Relaxed structures from a DFT study of C (Fd-3m); in shear on (001) along [110]

They can include metastable forms, forms that only their symmetry keeps from distorting, and reference structures, such as a clean host or a free molecule. Many lattices were held, and may come from another functional.

The crystal (C), relaxed in r2SCAN with its shear strain held at 1.4% and its other strains free:
{"group": "C2/m", "cell": {"a": 4.33, "b": 2.516, "c": 2.516, "beta": 124.72}, "sites": [["C", "4i", 0.125, 0.5, 0.8749]]}

The crystal (C), relaxed in r2SCAN with its shear strain held at 3.5% and its other strains free:
{"group": "C2/m", "cell": {"a": 4.29, "b": 2.516, "c": 2.517, "beta": 123.88}, "sites": [["C", "4i", 0.1251, 0.5, 0.8748]]}

The crystal (C), relaxed in r2SCAN with its shear strain held at 7% and its other strains free:
{"group": "C2/m", "cell": {"a": 4.232, "b": 2.516, "c": 2.517, "beta": 122.41}, "sites": [["C", "4i", 0.1256, 0.5, 0.8749]]}

The crystal (C), relaxed in r2SCAN with its shear strain held at 10.5% and its other strains free:
{"group": "C2/m", "cell": {"a": 4.182, "b": 2.516, "c": 2.519, "beta": 120.86}, "sites": [["C", "4i", 0.1265, 0.5, 0.8756]]}

The crystal (C), relaxed in r2SCAN with its shear strain held at 14% and its other strains free:
{"group": "C2/m", "cell": {"a": 4.143, "b": 2.516, "c": 2.522, "beta": 119.24}, "sites": [["C", "4i", 0.1277, 0.5, 0.8769]]}

The crystal (C), relaxed in r2SCAN with its shear strain held at 17.5% and its other strains free:
{"group": "C2/m", "cell": {"a": 4.114, "b": 2.516, "c": 2.53, "beta": 117.62}, "sites": [["C", "4i", 0.1295, 0.5, 0.8797]]}

The crystal (C), relaxed in r2SCAN with its shear strain held at 21% and its other strains free:
{"group": "C2/m", "cell": {"a": 4.103, "b": 2.512, "c": 2.55, "beta": 116.06}, "sites": [["C", "4i", 0.1324, 0.5, 0.8859]]}

The crystal (C), relaxed in r2SCAN with its shear strain held at 22.32% and its other strains free:
{"group": "C2/m", "cell": {"a": 4.107, "b": 2.509, "c": 2.565, "beta": 115.54}, "sites": [["C", "4i", 0.1341, 0.5, 0.8901]]}

The crystal (C), relaxed in r2SCAN with its shear strain held at 21.46% and its other strains free:
{"group": "C2/m", "cell": {"a": 4.104, "b": 2.511, "c": 2.555, "beta": 115.88}, "sites": [["C", "4i", 0.1329, 0.5, 0.8871]]}

The crystal (C), relaxed in r2SCAN with its shear strain held at 21.88% and its other strains free:
{"group": "C2/m", "cell": {"a": 4.107, "b": 2.51, "c": 2.562, "beta": 115.73}, "sites": [["C", "4i", 0.1337, 0.5, 0.8892]]}

The crystal (C), relaxed in PBEsol with its shear strain held at 1.4% and its other strains free:
{"group": "C2/m", "cell": {"a": 4.325, "b": 2.513, "c": 2.513, "beta": 124.72}, "sites": [["C", "4i", 0.125, 0.5, 0.8748]]}

The crystal (C), relaxed in PBEsol with its shear strain held at 3.5% and its other strains free:
{"group": "C2/m", "cell": {"a": 4.285, "b": 2.513, "c": 2.513, "beta": 123.88}, "sites": [["C", "4i", 0.1251, 0.5, 0.8744]]}

The crystal (C), relaxed in PBEsol with its shear strain held at 7% and its other strains free:
{"group": "C2/m", "cell": {"a": 4.226, "b": 2.513, "c": 2.513, "beta": 122.4}, "sites": [["C", "4i", 0.1256, 0.5, 0.8743]]}

The crystal (C), relaxed in PBEsol with its shear strain held at 10.5% and its other strains free:
{"group": "C2/m", "cell": {"a": 4.176, "b": 2.513, "c": 2.514, "beta": 120.83}, "sites": [["C", "4i", 0.1264, 0.5, 0.8745]]}

The crystal (C), relaxed in PBEsol with its shear strain held at 14% and its other strains free:
{"group": "C2/m", "cell": {"a": 4.135, "b": 2.513, "c": 2.515, "beta": 119.2}, "sites": [["C", "4i", 0.1276, 0.5, 0.8754]]}

The crystal (C), relaxed in PBEsol with its shear strain held at 17.5% and its other strains free:
{"group": "C2/m", "cell": {"a": 4.104, "b": 2.513, "c": 2.519, "beta": 117.52}, "sites": [["C", "4i", 0.1291, 0.5, 0.8772]]}

The crystal (C), relaxed in PBEsol with its shear strain held at 23.63% and its other strains free:
{"group": "C2/m", "cell": {"a": 4.1, "b": 2.505, "c": 2.564, "beta": 114.86}, "sites": [["C", "4i", 0.1354, 0.5, 0.8915]]}

The crystal (C), relaxed in PBEsol with its shear strain held at 23.19% and its other strains free:
{"group": "C2/m", "cell": {"a": 4.089, "b": 2.508, "c": 2.548, "beta": 114.94}, "sites": [["C", "4i", 0.1339, 0.5, 0.887]]}

The crystal (C), relaxed in PBEsol with its shear strain held at 22.75% and its other strains free:
{"group": "C2/m", "cell": {"a": 4.091, "b": 2.508, "c": 2.547, "beta": 115.15}, "sites": [["C", "4i", 0.1336, 0.5, 0.8865]]}

The crystal (C), relaxed in PBEsol with its shear strain held at 22.01% and its other strains free:
{"group": "C2/m", "cell": {"a": 4.089, "b": 2.509, "c": 2.54, "beta": 115.46}, "sites": [["C", "4i", 0.1327, 0.5, 0.8843]]}

The crystal (C), relaxed in PBEsol with its shear strain held at 21% and its other strains free:
{"group": "C2/m", "cell": {"a": 4.089, "b": 2.51, "c": 2.533, "beta": 115.9}, "sites": [["C", "4i", 0.1317, 0.5, 0.882]]}

The crystal (C), relaxed in RPBE with its shear strain held at 1.4% and its other strains free:
{"group": "C2/m", "cell": {"a": 4.366, "b": 2.537, "c": 2.537, "beta": 124.72}, "sites": [["C", "4i", 0.125, 0.5, 0.8749]]}

The crystal (C), relaxed in RPBE with its shear strain held at 3.5% and its other strains free:
{"group": "C2/m", "cell": {"a": 4.326, "b": 2.537, "c": 2.537, "beta": 123.88}, "sites": [["C", "4i", 0.1251, 0.5, 0.8747]]}

The crystal (C), relaxed in RPBE with its shear strain held at 7% and its other strains free:
{"group": "C2/m", "cell": {"a": 4.267, "b": 2.537, "c": 2.538, "beta": 122.41}, "sites": [["C", "4i", 0.1256, 0.5, 0.8748]]}

The crystal (C), relaxed in RPBE with its shear strain held at 10.5% and its other strains free:
{"group": "C2/m", "cell": {"a": 4.217, "b": 2.537, "c": 2.539, "beta": 120.85}, "sites": [["C", "4i", 0.1265, 0.5, 0.8755]]}

The crystal (C), relaxed in RPBE with its shear strain held at 14% and its other strains free:
{"group": "C2/m", "cell": {"a": 4.177, "b": 2.537, "c": 2.543, "beta": 119.24}, "sites": [["C", "4i", 0.1277, 0.5, 0.8768]]}

The crystal (C), relaxed in RPBE with its shear strain held at 17.5% and its other strains free:
{"group": "C2/m", "cell": {"a": 4.148, "b": 2.537, "c": 2.551, "beta": 117.61}, "sites": [["C", "4i", 0.1295, 0.5, 0.8797]]}

The crystal (C), relaxed in RPBE with its shear strain held at 21.88% and its other strains free:
{"group": "C2/m", "cell": {"a": 4.143, "b": 2.531, "c": 2.584, "beta": 115.74}, "sites": [["C", "4i", 0.1338, 0.5, 0.8895]]}

The crystal (C), relaxed in RPBE with its shear strain held at 21% and its other strains free:
{"group": "C2/m", "cell": {"a": 4.139, "b": 2.533, "c": 2.573, "beta": 116.08}, "sites": [["C", "4i", 0.1326, 0.5, 0.8863]]}

The crystal (C), relaxed in RPBE with its shear strain held at 20% and its other strains free:
{"group": "C2/m", "cell": {"a": 4.139, "b": 2.534, "c": 2.564, "beta": 116.5}, "sites": [["C", "4i", 0.1315, 0.5, 0.8838]]}
